Relaxed structures: I4/mmm TiAl3(112) on Fm-3m Au(110)

4 cells of TiAl3(112) on 9 of Au(110), with [11-1] along [1-1-2]; the film is strained by −0.4% and −1.0% in the plane and +0.2% along its normal. The learned potential PET-MAD placed the film on the substrate, for up to three pairs of terminations. DFT then relaxed up to 6 Å on each side of the interface, with the rest of the substrate held and the rest of the film rigid, and the same atoms of each slab alone.

The interface (72 Al, 72 Au and 24 Ti atoms), relaxed in r2SCAN+rVV10:
168
Lattice="2.9074 4.1116 0 -17.4441 12.3348 0 0 0 38.4" pbc="T T F"
Au -1.448 2.052 7.392
Au -7.262 6.164 7.392
Au -4.355 6.164 7.392
Au -1.447 6.164 7.392
Au -13.077 10.276 7.392
Au -10.17 10.276 7.392
Au -7.262 10.275 7.392
Au -15.984 14.387 7.392
Au -13.077 14.387 7.392
Au -5.81 4.108 8.65
Au -2.903 4.108 8.65
Au 0.005 4.108 8.65
Au -11.625 8.22 8.65
Au -8.717 8.22 8.65
Au -5.81 8.22 8.65
Au -17.44 12.331 8.65
Au -14.532 12.331 8.65
Au -11.625 12.331 8.65
Au -1.45 2.054 10.234
Au -7.264 6.166 10.234
Au -4.357 6.166 10.234
Au -1.45 6.166 10.234
Au -13.079 10.278 10.234
Au -10.172 10.278 10.234
Au -7.264 10.278 10.234
Au -15.986 14.389 10.234
Au -13.079 14.389 10.234
Au 0.002 0.001 11.649
Au -5.813 4.112 11.649
Au -2.906 4.112 11.649
Au 0.002 4.112 11.649
Au -11.628 8.224 11.649
Au -8.72 8.224 11.649
Au -5.813 8.224 11.649
Au -14.535 12.336 11.649
Au -11.628 12.336 11.649
Au -1.419 2.05 13.126
Au 1.43 2.037 13.137
Au -7.198 6.238 13.093
Au -1.418 6.208 13.065
Au -4.309 6.277 13.148
Au -13.126 10.243 13.098
Au -10.222 10.202 13.089
Au -7.297 10.224 13.088
Au -13.13 14.385 13.087
Au -2.855 4.23 14.509
Au -8.786 8.075 14.533
Au -11.701 12.243 14.486
Au -8.834 12.169 14.538
Au -14.589 12.289 14.548
Au 2.845 4.031 14.636
Au 0.044 4.159 14.572
Au -5.72 4.321 14.573
Au -5.653 8.428 14.597
Au -1.43 6.361 15.887
Au -1.404 2.223 16.043
Au -10.305 9.989 15.966
Au -13.159 10.098 16.004
Au -7.432 10.104 16.009
Au -13.072 14.313 15.971
Au -6.997 6.532 16.063
Au -16.13 14.188 16.104
Au -4.211 6.483 16.219
Au -11.687 12.072 17.3
Au -2.813 4.224 17.428
Au -0.012 4.494 17.41
Au -14.497 12.302 17.442
Au -5.573 4.369 17.462
Au -8.921 8.032 17.46
Au -8.937 12.036 17.467
Au -14.665 16.02 17.535
Au -5.522 8.851 17.574
Al -1.97 2.068 19.319
Al -14.732 14.103 19.341
Ti -3.886 6.337 19.354
Al -12.97 9.767 19.354
Al -10.39 11.088 19.406
Al -4.232 3.553 19.536
Al -1.571 4.95 19.511
Ti -8.188 9.517 19.528
Ti 0.544 3.257 19.6
Al -6.449 5.071 19.641
Al -8.584 6.646 19.551
Al -10.639 8.247 19.598
Al -15.155 11.228 19.607
Ti -12.656 12.543 19.628
Al 0.143 0.583 19.74
Al -6.064 7.892 19.698
Ti -11.223 9.872 21.73
Ti -2.493 3.666 21.769
Al 0.07 4.981 21.773
Al -4.66 5.2 21.785
Al -2.141 6.476 21.803
Ti -6.886 6.709 21.82
Al -4.324 7.991 21.83
Al -9.024 8.33 21.84
Al -6.507 9.59 21.837
Al -8.682 11.147 21.805
Al -10.86 12.679 21.761
Ti -15.577 12.95 21.801
Al -13.068 14.201 21.839
Al -0.309 2.176 21.89
Al 2.229 3.408 21.85
Al -13.425 11.376 21.85
Ti -1.151 0.958 24.103
Al 1.392 2.245 24.106
Al -3.334 2.503 24.102
Al -0.785 3.784 24.104
Ti -5.513 4.042 24.103
Al -2.969 5.328 24.106
Al -7.695 5.587 24.102
Al -5.146 6.868 24.104
Ti -9.874 7.126 24.103
Al -7.33 8.412 24.106
Al -12.056 8.67 24.102
Al -9.508 9.951 24.104
Ti -14.235 10.209 24.103
Al -11.691 11.496 24.106
Al -16.417 11.754 24.102
Al -13.869 13.035 24.104
Al 0.567 1.07 26.391
Al -1.617 2.615 26.392
Al 0.926 3.901 26.389
Al -3.794 4.154 26.391
Ti -1.253 5.44 26.39
Al -5.978 5.699 26.392
Al -3.435 6.985 26.389
Al -8.155 7.238 26.391
Ti -5.614 8.524 26.39
Al -10.339 8.782 26.392
Al -7.796 10.069 26.389
Al -12.517 10.322 26.391
Ti -9.975 11.608 26.39
Al -14.7 11.866 26.392
Al -12.157 13.152 26.389
Ti -14.336 14.691 26.39
Al -2.071 4.283 28.638
Al -6.432 7.367 28.638
Al -10.793 10.451 28.638
Al -15.154 13.534 28.638
Ti 0.092 2.713 28.701
Al 2.637 4.006 28.675
Al 0.458 5.549 28.674
Ti -4.269 5.797 28.701
Al -1.724 7.089 28.675
Al -3.903 8.633 28.674
Ti -8.63 8.88 28.701
Al -6.085 10.173 28.675
Al -8.264 11.716 28.674
Ti -12.991 11.964 28.701
Al -10.446 13.257 28.675
Al -12.625 14.8 28.674
Ti -2.903 3.105 30.89
Ti -7.264 6.189 30.89
Ti -11.625 9.272 30.89
Ti -15.986 12.356 30.89
Al -0.829 1.413 31.005
Al 1.811 2.777 30.956
Al -0.424 4.359 30.956
Al -5.19 4.496 31.005
Al -2.55 5.86 30.956
Al -4.785 7.442 30.956
Al -9.551 7.58 31.005
Al -6.911 8.944 30.956
Al -9.146 10.526 30.956
Al -13.912 10.664 31.005
Al -11.272 12.028 30.956
Al -13.507 13.61 30.956

The strained slab of I4/mmm TiAl3(112) alone (72 Al and 24 Ti atoms), relaxed in r2SCAN+rVV10:
96
Lattice="2.9074 4.1116 0 -17.4441 12.3348 0 0 0 25.6" pbc="T T F"
Al -1.617 4.935 6.955
Al -5.978 8.019 6.955
Al -10.339 11.103 6.955
Al -14.7 14.186 6.955
Al 0.103 0.502 7.063
Al -2.009 1.996 7.063
Al -4.258 3.586 7.063
Al -6.369 5.079 7.063
Al -8.619 6.67 7.063
Al -10.73 8.163 7.063
Al -12.98 9.754 7.063
Al -15.091 11.247 7.063
Ti 0.477 3.271 7.169
Ti -3.884 6.355 7.169
Ti -8.245 9.438 7.169
Ti -12.606 12.522 7.169
Ti -2.508 3.675 9.315
Ti -6.869 6.759 9.315
Ti -11.23 9.842 9.315
Ti -15.591 12.926 9.315
Al -0.35 2.101 9.396
Al 2.208 3.405 9.355
Al 0.027 4.947 9.355
Al -4.711 5.185 9.396
Al -2.153 6.489 9.355
Al -4.334 8.031 9.355
Al -9.072 8.269 9.396
Al -6.514 9.573 9.355
Al -8.695 11.115 9.355
Al -13.433 11.352 9.396
Al -10.876 12.656 9.355
Al -13.056 14.199 9.355
Ti -1.16 0.954 11.657
Al 1.383 2.241 11.66
Al -3.342 2.499 11.656
Al -0.794 3.78 11.658
Ti -5.521 4.038 11.657
Al -2.978 5.324 11.66
Al -7.703 5.583 11.656
Al -5.155 6.864 11.658
Ti -9.882 7.122 11.657
Al -7.339 8.408 11.66
Al -12.064 8.666 11.656
Al -9.516 9.947 11.658
Ti -14.243 10.206 11.657
Al -11.7 11.492 11.66
Al -16.425 11.75 11.656
Al -13.877 13.031 11.658
Al 0.558 1.067 13.945
Al -1.626 2.611 13.946
Al 0.917 3.897 13.943
Al -3.803 4.15 13.945
Ti -1.262 5.436 13.944
Al -5.987 5.695 13.946
Al -3.444 6.981 13.943
Al -8.164 7.234 13.945
Ti -5.623 8.52 13.944
Al -10.348 8.778 13.946
Al -7.805 10.065 13.943
Al -12.525 10.318 13.945
Ti -9.984 11.604 13.944
Al -14.709 11.862 13.946
Al -12.166 13.148 13.943
Ti -14.345 14.687 13.944
Al 2.629 4.002 16.229
Al -2.079 4.279 16.192
Al 0.45 5.545 16.228
Al -1.732 7.086 16.229
Al -6.441 7.363 16.192
Al -3.911 8.629 16.228
Al -6.093 10.169 16.229
Al -10.801 10.447 16.192
Al -8.272 11.712 16.228
Al -10.454 13.253 16.229
Al -15.162 13.53 16.192
Al -12.633 14.796 16.228
Ti 0.083 2.709 16.255
Ti -4.278 5.793 16.255
Ti -8.639 8.877 16.255
Ti -13 11.96 16.255
Ti -2.911 3.101 18.444
Ti -7.272 6.185 18.444
Ti -11.633 9.268 18.444
Ti -15.994 12.352 18.444
Al 1.802 2.773 18.51
Al -0.432 4.355 18.51
Al -2.559 5.857 18.51
Al -4.793 7.439 18.51
Al -6.92 8.94 18.51
Al -9.154 10.522 18.51
Al -11.281 12.024 18.51
Al -13.515 13.606 18.51
Al -0.837 1.409 18.559
Al -5.198 4.492 18.559
Al -9.559 7.576 18.559
Al -13.92 10.66 18.559
